Relaxed surfaces of CsO8Ti28B32N8 (P3m1)

Miller indices refer to the conventional cell with roughly a = 6.0 Å, c = 24.9 Å. A slab's termination, or an adsorbate's site, needn't be the most stable one. Unless it was free, the lattice is the bulk crystal's, which may come from another functional.

A (0001) slab (64 B, 2 Cs, 16 N, 16 O and 56 Ti atoms), relaxed in r2SCAN+rVV10 with the first 120 atoms held:
154
Lattice="5.9923 0 0 0 10.379 0 0 0 41.4681" pbc="T T F"
B 1.501 0.867 13.373
B 4.491 0.867 13.373
B 0 3.46 13.371
B 2.996 3.456 13.373
B 1.495 6.056 13.373
B 4.497 6.056 13.373
B 0 8.645 13.373
B 2.996 8.649 13.371
B 0 1.73 13.455
B 2.996 1.73 13.459
B 1.498 4.325 13.455
B 4.494 4.325 13.455
B 0 6.919 13.459
B 2.996 6.919 13.455
B 1.498 9.514 13.455
B 4.494 9.514 13.455
Ti 0 0 15.044
Ti 2.996 5.19 15.044
Ti 2.996 0 15.051
Ti 1.498 2.595 15.051
Ti 4.494 2.595 15.051
Ti 0 5.189 15.051
Ti 1.498 7.784 15.051
Ti 4.494 7.784 15.051
B 1.498 0.865 16.653
B 4.494 0.865 16.653
B 0 1.73 16.667
B 2.996 1.73 16.667
B 0 3.46 16.652
B 2.996 3.46 16.653
B 1.498 4.324 16.667
B 4.494 4.324 16.667
B 1.498 6.054 16.653
B 4.494 6.054 16.653
B 0 6.919 16.667
B 2.996 6.92 16.667
B 0 8.649 16.653
B 2.996 8.649 16.652
B 1.498 9.514 16.667
B 4.494 9.514 16.667
Ti 0 0 18.268
Ti 2.996 0 18.268
Ti 1.498 2.595 18.268
Ti 4.494 2.595 18.268
Ti 0 5.19 18.268
Ti 2.996 5.19 18.268
Ti 1.498 7.784 18.268
Ti 4.494 7.784 18.268
B 1.498 0.865 19.882
B 4.494 0.865 19.882
B 0 1.73 19.892
B 2.996 1.73 19.892
B 0 3.46 19.882
B 2.996 3.46 19.882
B 1.498 4.325 19.892
B 4.494 4.325 19.892
B 1.498 6.054 19.882
B 4.494 6.054 19.882
B 0 6.919 19.892
B 2.996 6.919 19.892
B 0 8.649 19.882
B 2.996 8.649 19.882
B 1.498 9.514 19.892
B 4.494 9.514 19.892
Ti 0 0 21.508
Ti 2.996 0 21.508
Ti 1.498 2.595 21.508
Ti 4.494 2.595 21.508
Ti 0 5.189 21.508
Ti 2.996 5.19 21.508
Ti 1.498 7.784 21.508
Ti 4.494 7.784 21.508
B 1.498 0.865 23.093
B 4.494 0.865 23.093
B 0 1.73 23.139
B 2.996 1.73 23.14
B 0 3.46 23.093
B 2.996 3.46 23.093
B 1.498 4.325 23.139
B 4.494 4.325 23.139
B 1.498 6.054 23.093
B 4.494 6.054 23.093
B 0 6.919 23.14
B 2.996 6.919 23.139
B 0 8.649 23.093
B 2.996 8.649 23.093
B 1.498 9.514 23.139
B 4.494 9.514 23.139
Ti 0 0 24.738
Ti 2.996 -0.001 24.739
Ti 1.498 2.595 24.739
Ti 4.495 2.595 24.739
Ti 0 5.189 24.739
Ti 2.996 5.19 24.738
Ti 1.499 7.785 24.739
Ti 4.494 7.785 24.739
N 1.498 0.865 26.015
N 4.494 0.865 26.015
N 0 3.46 26.014
N 2.996 3.46 26.015
N 1.498 6.054 26.015
N 4.494 6.054 26.015
N 0 8.649 26.015
N 2.996 8.649 26.014
Ti 0 1.732 27.224
Ti 2.996 1.73 27.221
Ti 1.496 4.324 27.224
Ti 4.496 4.324 27.224
Ti 0 6.919 27.221
Ti 2.996 6.921 27.224
Ti 1.5 9.513 27.224
Ti 4.493 9.513 27.224
N 0 0 28.437
N 1.494 2.597 28.442
N 4.498 2.597 28.442
N 0 5.185 28.442
N 2.996 5.19 28.437
N 1.502 7.787 28.442
N 4.49 7.787 28.442
N 2.996 10.374 28.442
Cs 0 0.02 8.389
O 0 1.739 10.702
O 2.996 1.744 10.713
O 1.494 4.395 10.734
O 4.498 4.395 10.734
O 0 6.986 10.726
O 2.996 6.987 10.731
O 1.488 9.526 10.695
O 4.505 9.526 10.695
Ti 2.996 0.026 11.743
Ti 1.5 2.561 11.74
Ti 4.493 2.561 11.74
Ti 0 5.155 11.682
Ti 2.996 5.15 11.701
Ti 1.498 7.802 11.671
Ti 4.494 7.802 11.671
Ti 0 0.024 11.827
Ti 2.996 3.455 29.638
Ti 1.486 6.057 29.638
Ti 4.506 6.057 29.638
Ti 1.5 0.865 29.703
Ti 4.493 0.865 29.703
Ti 0 3.478 29.688
Ti 0 8.632 29.697
Ti 2.996 8.627 29.69
O 0 1.731 30.638
O 2.996 1.733 30.643
O 1.496 9.516 30.634
O 4.496 9.516 30.634
O 1.511 4.333 30.679
O 4.482 4.333 30.679
O 0 6.915 30.658
O 2.996 6.901 30.674
Cs 2.996 5.192 32.971

A (10-13) slab (96 B, 3 Cs, 24 N, 24 O and 84 Ti atoms), relaxed in r2SCAN+rVV10 with the first 83 atoms held:
231
Lattice="5.9923 0 0 2.9962 29.5261 0 0 0 29.8266" pbc="T T F"
B 1.498 6.775 12.599
B 4.494 6.775 12.599
Ti 2.996 8.604 12.717
Ti 5.992 8.604 12.717
B 1.498 10.407 12.818
B 4.494 10.407 12.818
B 2.996 2.667 13.104
B 5.992 2.667 13.104
Ti 1.498 4.483 13.213
Ti 4.494 4.483 13.213
B 2.996 6.311 13.329
B 5.992 6.311 13.329
B 4.494 28.095 13.615
B 7.49 28.095 13.615
Ti 2.996 0.382 13.722
Ti 5.992 0.376 13.718
B 1.498 2.198 13.831
B 4.494 2.198 13.831
O 4.503 18.658 13.86
O 7.482 18.658 13.86
Ti 2.996 17.386 14.095
Ti 5.992 17.358 14.087
N 4.49 15.865 14.166
N 7.494 15.865 14.166
Ti 4.493 25.697 14.163
Ti 7.492 25.697 14.163
B 1.498 9.534 14.312
B 4.494 9.534 14.312
Ti 2.996 14.375 14.259
Ti 5.992 14.371 14.26
B 2.996 27.567 14.31
B 5.992 27.568 14.306
Ti 2.996 11.349 14.42
Ti 5.992 11.349 14.421
N 1.498 12.89 14.358
N 4.494 12.89 14.358
O 2.996 24.401 14.376
O 5.992 24.397 14.372
Cs 5.992 21.342 14.513
B 2.996 5.407 14.804
B 5.992 5.407 14.804
Ti 1.498 7.236 14.921
Ti 4.494 7.236 14.921
B 2.996 9.039 15.022
B 5.992 9.039 15.022
B 1.498 1.299 15.309
B 4.494 1.299 15.309
Ti 2.996 3.115 15.418
Ti 5.992 3.115 15.418
B 1.498 4.943 15.534
B 4.494 4.943 15.534
B 2.996 26.731 15.822
B 5.992 26.727 15.82
Ti 4.494 28.54 15.926
Ti 7.49 28.54 15.926
B 2.996 0.83 16.036
B 5.992 0.83 16.036
O 2.996 17.282 16.078
O 5.992 17.28 16.064
Ti 4.502 15.997 16.281
Ti 7.483 15.997 16.281
N 2.996 14.492 16.37
N 5.992 14.493 16.377
Ti 2.996 24.33 16.366
Ti 5.992 24.403 16.414
B 2.996 8.166 16.517
B 5.992 8.166 16.517
Ti 1.496 13.005 16.467
Ti 4.496 13.005 16.467
B 4.491 26.202 16.51
B 7.494 26.202 16.51
Ti 1.498 9.981 16.625
Ti 4.495 9.981 16.625
N 2.996 11.521 16.563
N 5.992 11.521 16.563
O 4.493 23.028 16.578
O 7.491 23.028 16.578
B 1.498 4.039 17.009
B 4.494 4.039 17.009
Ti 2.996 5.868 17.126
Ti 5.992 5.868 17.126
B 1.498 7.671 17.227
B 4.494 7.671 17.227
B 1.498 9.364 8.35
B 4.494 9.364 8.35
B 2.996 5.456 8.728
B 5.992 5.456 8.727
Ti 1.498 7.116 8.81
Ti 4.494 7.116 8.81
B 2.996 9.063 8.773
B 5.992 9.063 8.773
B 1.498 1.342 9.229
B 4.494 1.342 9.229
O 4.486 20.985 9.233
O 7.499 20.985 9.233
Ti 2.996 3.066 9.328
Ti 5.992 3.065 9.329
B 1.498 4.903 9.289
B 4.494 4.903 9.289
Ti 2.996 19.946 9.679
Ti 5.992 19.998 9.708
B 2.996 0.84 9.835
B 5.992 0.839 9.835
N 4.499 18.42 9.757
N 7.485 18.42 9.757
O 5.992 27.287 9.842
N 4.495 15.55 9.917
N 7.49 15.55 9.917
O 2.996 27.274 9.853
Ti 4.494 28.462 9.929
Ti 7.491 28.462 9.929
B 1.498 12.358 9.986
B 4.494 12.358 9.986
Ti 2.996 16.968 9.983
Ti 5.992 16.98 9.979
Ti 2.996 14.106 10.16
Ti 5.992 14.109 10.161
B 2.996 8.147 10.335
B 5.992 8.147 10.335
Ti 1.498 10.03 10.507
Ti 4.494 10.03 10.507
B 2.996 11.808 10.521
B 5.992 11.809 10.521
B 1.498 4.018 10.852
B 4.494 4.018 10.852
Cs 2.996 23.518 10.884
Ti 2.996 5.841 11.022
Ti 5.992 5.841 11.022
B 1.498 7.681 11.094
B 4.494 7.681 11.094
B 2.996 29.513 11.418
B 5.992 29.513 11.417
Ti 1.498 1.751 11.543
Ti 4.494 1.751 11.543
O 2.996 20.01 11.531
B 2.996 3.565 11.606
B 5.992 3.565 11.605
O 5.992 20.012 11.56
Ti 4.48 18.641 11.887
Ti 7.504 18.641 11.887
N 2.996 17.195 11.978
N 5.992 17.197 11.966
Ti 2.996 27.143 12.027
Ti 5.992 27.111 12.014
B 2.996 10.916 12.098
B 5.992 10.917 12.099
Ti 4.487 15.722 12.091
Ti 7.497 15.722 12.091
B 4.496 28.957 12.112
B 7.488 28.957 12.112
N 2.996 14.229 12.17
N 5.992 14.232 12.17
O 4.485 25.761 12.161
O 7.499 25.761 12.161
Ti 1.499 12.701 12.289
Ti 4.493 12.701 12.289
B 2.996 29.455 17.543
B 5.992 29.455 17.543
Ti 1.498 1.745 17.659
Ti 4.494 1.745 17.659
B 2.996 3.565 17.744
B 5.992 3.565 17.744
B 4.493 25.372 18.029
B 7.492 25.372 18.029
Ti 2.996 27.177 18.107
Ti 5.992 27.173 18.104
O 4.485 15.919 18.252
O 7.499 15.919 18.252
B 4.494 28.976 18.275
B 7.49 28.976 18.275
Ti 2.996 14.585 18.517
Ti 5.992 14.62 18.527
Ti 4.494 23.024 18.5
Ti 7.491 23.024 18.5
Ti 2.996 11.649 18.617
Ti 5.992 11.654 18.618
N 1.493 13.115 18.552
N 4.499 13.115 18.552
B 1.498 6.784 18.723
B 4.494 6.784 18.723
B 2.996 24.859 18.734
B 5.992 24.865 18.742
Ti 2.996 8.579 18.804
Ti 5.992 8.579 18.804
N 1.498 10.132 18.762
N 4.494 10.132 18.762
O 5.992 21.676 18.845
O 2.996 21.678 18.872
Cs 2.996 18.502 19.049
B 2.996 2.658 19.265
B 5.992 2.658 19.265
Ti 1.498 4.487 19.325
Ti 4.494 4.487 19.325
B 2.996 6.299 19.447
B 5.992 6.299 19.447
Ti 2.996 0.358 19.808
Ti 5.992 0.359 19.809
B 4.494 28.086 19.854
B 7.49 28.086 19.854
B 1.498 2.193 20.026
B 4.494 2.193 20.026
Ti 4.495 25.813 20.299
Ti 7.49 25.813 20.299
B 2.996 24.049 20.402
B 5.992 24.043 20.394
B 2.996 27.519 20.395
B 5.992 27.52 20.396
Ti 1.499 13.159 20.526
Ti 4.493 13.159 20.526
O 2.996 14.445 20.541
O 5.992 14.441 20.543
Ti 1.498 10.196 20.719
Ti 4.494 10.196 20.719
Ti 5.992 21.625 20.707
Ti 2.996 21.678 20.745
N 2.996 11.695 20.791
N 5.992 11.694 20.792
B 4.496 23.541 20.82
B 7.489 23.541 20.82
Ti 1.498 7.315 20.932
Ti 4.494 7.315 20.932
N 2.996 8.783 21.002
N 5.992 8.783 21.001
B 2.996 5.473 21.051
B 5.992 5.474 21.051
O 4.484 20.659 21.148
O 7.501 20.659 21.148
Ti 2.996 3.272 21.477
Ti 5.992 3.272 21.477
B 1.498 4.926 21.624
B 4.494 4.926 21.624

A (10-10) slab (64 B, 2 Cs, 16 N, 16 O and 56 Ti atoms), relaxed in r2SCAN+rVV10 with the first 65 atoms held:
154
Lattice="5.9923 0 0 0 25.0881 0 0 0 28.4894" pbc="T T F"
Ti 1.5 3.544 12.516
Ti 4.493 3.544 12.516
Ti 1.498 6.89 12.515
Ti 4.494 6.89 12.515
Ti 1.498 10.107 12.515
Ti 4.494 10.107 12.515
Ti 1.498 13.346 12.515
Ti 4.494 13.346 12.515
Ti 1.498 16.577 12.514
Ti 4.495 16.577 12.514
N 1.494 20.28 12.512
N 4.498 20.28 12.512
O 0 2.55 13.379
O 2.996 2.556 13.38
B 0 5.294 13.38
B 2.996 5.298 13.38
B 0 8.506 13.379
B 2.996 8.506 13.38
B 0 11.73 13.38
B 2.996 11.731 13.38
B 0 14.978 13.38
B 2.996 14.978 13.38
Ti 0 19.063 13.378
Ti 2.996 19.06 13.38
O 0 22.492 13.39
O 2.996 22.483 13.38
B 1.501 5.211 14.243
B 4.491 5.211 14.243
B 1.498 8.491 14.245
B 4.494 8.491 14.245
B 1.498 11.721 14.245
B 4.494 11.721 14.245
B 1.498 14.932 14.245
B 4.494 14.932 14.245
N 1.498 17.853 14.244
N 4.494 17.853 14.244
Ti 1.505 21.507 14.24
Ti 4.487 21.507 14.24
Cs 0 0.029 15.109
Ti 2.996 3.544 15.108
Ti 0 3.632 15.109
Ti 0 6.883 15.109
Ti 2.996 6.89 15.11
Ti 0 10.107 15.109
Ti 2.996 10.107 15.109
Ti 0 13.346 15.109
Ti 2.996 13.346 15.109
Ti 0 16.577 15.109
Ti 2.996 16.577 15.11
N 0 20.275 15.109
N 2.996 20.28 15.114
O 1.499 2.55 15.975
O 4.493 2.55 15.975
B 1.498 5.294 15.974
B 4.494 5.294 15.974
B 1.498 8.506 15.974
B 4.494 8.506 15.974
B 1.498 11.73 15.974
B 4.494 11.73 15.974
B 1.498 14.978 15.974
B 4.494 14.978 15.974
Ti 1.5 19.063 15.975
Ti 4.493 19.063 15.975
O 1.489 22.492 15.969
O 4.503 22.492 15.969
O 0 21.937 8.154
O 2.996 21.987 8.174
B 0 5.164 8.489
B 2.996 5.186 8.477
B 1.498 5.257 8.992
B 4.495 5.257 8.992
Ti 1.501 21.434 9.103
Ti 4.491 21.434 9.103
Ti 0 6.88 9.96
Ti 2.996 6.881 9.958
Ti 0 10.172 10.026
Ti 2.996 10.172 10.026
N 0 20.148 10.029
N 2.996 20.139 10.003
Ti 0 3.582 10.096
Ti 2.996 3.629 10.081
O 1.511 2.502 10.661
O 4.481 2.502 10.661
B 1.498 8.533 10.728
B 4.495 8.533 10.728
O 1.504 22.44 10.671
O 4.488 22.44 10.671
B 1.496 5.302 10.776
B 4.496 5.302 10.776
B 1.498 11.638 10.774
B 4.494 11.638 10.774
Ti 1.495 19.036 10.943
Ti 4.497 19.036 10.943
B 1.498 14.927 10.989
B 4.494 14.927 10.989
Cs 2.996 0.001 11.537
B 0 14.915 11.534
B 2.996 14.915 11.534
B 0 8.513 11.615
B 2.996 8.513 11.615
B 0 11.752 11.583
B 2.996 11.752 11.583
B 0 5.225 11.659
B 2.996 5.233 11.659
N 0 17.846 11.688
N 2.996 17.848 11.689
Ti 2.996 21.433 11.685
Ti 0 21.486 11.686
Ti 0 21.36 16.74
Ti 2.996 21.38 16.734
B 0 5.258 16.845
B 2.996 5.256 16.838
B 0 14.949 16.83
B 2.996 14.949 16.83
N 0 17.867 16.837
N 2.996 17.866 16.838
B 0 8.496 16.872
B 2.996 8.499 16.871
B 0 11.74 16.861
B 2.996 11.741 16.861
Ti 1.497 3.481 17.629
Ti 4.496 3.481 17.629
Ti 1.5 6.87 17.645
Ti 4.492 6.87 17.645
Ti 1.499 10.155 17.746
Ti 4.494 10.155 17.746
Ti 1.498 13.387 17.689
Ti 4.494 13.387 17.689
Ti 1.498 16.579 17.682
Ti 4.494 16.579 17.682
N 1.499 20.326 17.737
N 4.494 20.326 17.737
O 0 2.85 18.473
O 2.996 2.876 18.486
Ti 0 19.009 18.456
Ti 2.996 19.013 18.454
B 0 14.983 18.58
B 2.996 14.983 18.58
B 0 8.448 18.683
B 2.996 8.453 18.682
B 0 11.749 18.66
B 2.996 11.749 18.66
B 1.498 8.464 19.211
B 4.494 8.464 19.211
B 1.498 11.878 19.456
B 4.494 11.878 19.456
B 1.498 14.973 19.474
B 4.494 14.973 19.474
N 1.498 17.921 19.456
N 4.494 17.921 19.456
Ti 0 16.703 20.076
Ti 2.996 16.704 20.075
Ti 0 13.366 20.2
Ti 2.996 13.366 20.2

A (10-13) slab (96 B, 3 Cs, 24 N, 24 O and 84 Ti atoms), relaxed in r2SCAN+rVV10 with the first 81 atoms held:
231
Lattice="5.9923 0 0 2.9962 29.5261 0 0 0 29.3221" pbc="T T F"
B 1.498 10.407 12.313
B 4.494 10.407 12.313
B 2.996 2.667 12.6
B 5.992 2.667 12.599
Ti 1.498 4.483 12.709
Ti 4.494 4.483 12.709
B 2.996 6.311 12.825
B 5.992 6.311 12.825
B 4.494 28.095 13.111
B 7.49 28.095 13.111
Ti 2.996 0.382 13.218
Ti 5.992 0.376 13.214
B 1.498 2.198 13.327
B 4.494 2.198 13.327
O 4.503 18.658 13.356
O 7.482 18.658 13.356
Ti 2.996 17.386 13.591
Ti 5.992 17.358 13.583
N 4.49 15.865 13.662
N 7.494 15.865 13.662
Ti 4.493 25.697 13.659
Ti 7.492 25.697 13.659
B 1.498 9.534 13.807
B 4.494 9.534 13.807
Ti 2.996 14.375 13.755
Ti 5.992 14.371 13.755
B 2.996 27.567 13.805
B 5.992 27.568 13.801
Ti 2.996 11.349 13.916
Ti 5.992 11.349 13.916
N 1.498 12.89 13.854
N 4.494 12.89 13.854
O 2.996 24.401 13.872
O 5.992 24.397 13.868
Cs 5.992 21.342 14.009
B 2.996 5.407 14.3
B 5.992 5.407 14.3
Ti 1.498 7.236 14.417
Ti 4.494 7.236 14.417
B 2.996 9.039 14.518
B 5.992 9.039 14.518
B 1.498 1.299 14.804
B 4.494 1.299 14.804
Ti 2.996 3.115 14.913
Ti 5.992 3.115 14.913
B 1.498 4.943 15.03
B 4.494 4.943 15.03
B 2.996 26.731 15.317
B 5.992 26.727 15.315
Ti 4.494 28.54 15.422
Ti 7.49 28.54 15.422
B 2.996 0.83 15.531
B 5.992 0.83 15.531
O 2.996 17.282 15.573
O 5.992 17.28 15.56
Ti 4.502 15.997 15.777
Ti 7.483 15.997 15.777
N 2.996 14.492 15.866
N 5.992 14.493 15.872
Ti 2.996 24.33 15.861
Ti 5.992 24.403 15.909
B 2.996 8.166 16.012
B 5.992 8.166 16.012
Ti 1.496 13.005 15.962
Ti 4.496 13.005 15.962
B 4.491 26.202 16.005
B 7.494 26.202 16.005
Ti 1.498 9.981 16.12
Ti 4.495 9.981 16.12
N 2.996 11.521 16.058
N 5.992 11.521 16.058
O 4.493 23.028 16.074
O 7.491 23.028 16.074
B 1.498 4.039 16.504
B 4.494 4.039 16.504
Ti 2.996 5.868 16.622
Ti 5.992 5.868 16.622
B 1.498 7.671 16.723
B 4.494 7.671 16.723
B 2.996 29.457 17.009
B 5.992 29.457 17.009
B 2.996 5.557 8.232
B 5.992 5.557 8.232
Ti 1.498 7.305 8.305
Ti 4.494 7.305 8.305
B 2.996 8.977 8.431
B 5.992 8.977 8.431
B 1.498 1.381 8.726
B 4.494 1.381 8.726
O 4.486 20.991 8.738
O 7.499 20.991 8.738
Ti 2.996 3.109 8.82
Ti 5.992 3.109 8.82
B 1.498 4.989 8.776
B 4.494 4.989 8.776
Ti 2.996 19.951 9.179
Ti 5.992 20.001 9.209
B 2.996 0.877 9.332
B 5.992 0.876 9.332
N 4.5 18.424 9.253
N 7.485 18.424 9.253
O 2.996 27.299 9.342
O 5.992 27.312 9.334
N 4.495 15.557 9.415
N 7.489 15.557 9.415
Ti 4.494 28.491 9.42
Ti 7.491 28.491 9.42
B 1.498 12.393 9.486
B 4.494 12.393 9.486
Ti 2.996 16.97 9.479
Ti 5.992 16.981 9.475
Ti 2.996 14.1 9.644
Ti 5.992 14.102 9.646
B 2.996 8.148 9.905
B 5.992 8.148 9.905
Ti 1.498 9.981 9.93
Ti 4.494 9.981 9.93
B 2.996 11.79 9.957
B 5.992 11.79 9.956
B 1.498 4.047 10.338
B 4.494 4.047 10.338
Cs 2.996 23.517 10.39
Ti 2.996 5.862 10.525
Ti 5.992 5.862 10.524
B 1.498 7.682 10.629
B 4.494 7.682 10.629
B 0 0.005 10.913
B 2.996 0.004 10.912
Ti 1.498 1.769 11.037
Ti 4.494 1.769 11.037
O 2.996 20.009 11.032
B 2.996 3.584 11.096
B 5.992 3.584 11.096
O 5.992 20.01 11.062
Ti 4.479 18.638 11.382
Ti 7.506 18.638 11.382
N 2.996 17.192 11.474
N 5.992 17.195 11.461
Ti 5.992 27.123 11.5
Ti 2.996 27.154 11.513
B 2.996 10.892 11.556
B 5.992 10.892 11.557
Ti 4.487 15.717 11.585
Ti 7.498 15.717 11.585
B 4.496 28.969 11.606
B 7.488 28.969 11.606
N 2.996 14.217 11.662
N 5.992 14.22 11.661
O 4.485 25.77 11.654
O 7.499 25.77 11.654
Ti 1.499 12.694 11.781
Ti 4.493 12.694 11.781
B 1.498 6.781 12.105
B 4.494 6.781 12.105
Ti 2.996 8.608 12.205
Ti 5.992 8.608 12.205
Ti 1.498 1.745 17.124
Ti 4.494 1.745 17.124
B 2.996 3.572 17.224
B 5.992 3.571 17.224
B 4.493 25.369 17.523
B 7.492 25.369 17.523
Ti 2.996 27.178 17.596
Ti 5.992 27.174 17.593
O 4.486 15.91 17.752
O 7.499 15.91 17.752
B 4.494 28.993 17.785
B 7.49 28.993 17.785
N 1.493 13.104 18.05
N 4.499 13.104 18.05
Ti 2.996 14.577 18.016
Ti 5.992 14.613 18.026
Ti 4.494 23.018 17.991
Ti 7.491 23.018 17.991
Ti 2.996 11.633 18.114
Ti 5.992 11.639 18.116
B 1.498 6.771 18.222
B 4.494 6.771 18.222
B 2.996 24.85 18.226
B 5.992 24.856 18.234
Ti 2.996 8.568 18.302
Ti 5.992 8.568 18.302
N 1.498 10.122 18.261
N 4.495 10.122 18.261
O 5.992 21.665 18.328
O 2.996 21.667 18.356
Cs 2.996 18.491 18.544
B 2.996 2.674 18.703
B 5.992 2.674 18.703
Ti 1.498 4.495 18.809
Ti 4.494 4.495 18.809
B 2.996 6.28 18.951
B 5.992 6.279 18.951
B 4.494 28.061 19.343
B 7.49 28.061 19.343
Ti 2.996 0.386 19.409
Ti 5.992 0.386 19.409
B 1.498 2.22 19.428
B 4.494 2.22 19.428
Ti 4.495 25.805 19.794
Ti 7.49 25.805 19.794
B 2.996 24.03 19.885
B 5.992 24.023 19.876
B 2.996 27.47 19.876
B 5.992 27.471 19.878
Ti 1.499 13.143 20.026
Ti 4.493 13.143 20.026
O 2.996 14.429 20.039
O 5.992 14.425 20.04
Ti 1.498 10.174 20.219
Ti 4.495 10.174 20.219
Ti 5.992 21.605 20.189
Ti 2.996 21.659 20.229
N 2.996 11.677 20.287
N 5.992 11.676 20.289
B 4.496 23.521 20.31
B 7.488 23.521 20.31
Ti 1.498 7.286 20.432
Ti 4.494 7.286 20.432
N 2.996 8.757 20.5
N 5.992 8.757 20.499
B 2.996 5.414 20.559
B 5.992 5.414 20.559
O 4.483 20.638 20.624
O 7.501 20.638 20.624
B 1.498 1.41 20.914
B 4.494 1.41 20.914
Ti 2.996 3.096 21.021
Ti 5.992 3.096 21.021
B 1.498 4.872 21.111
B 4.494 4.872 21.111
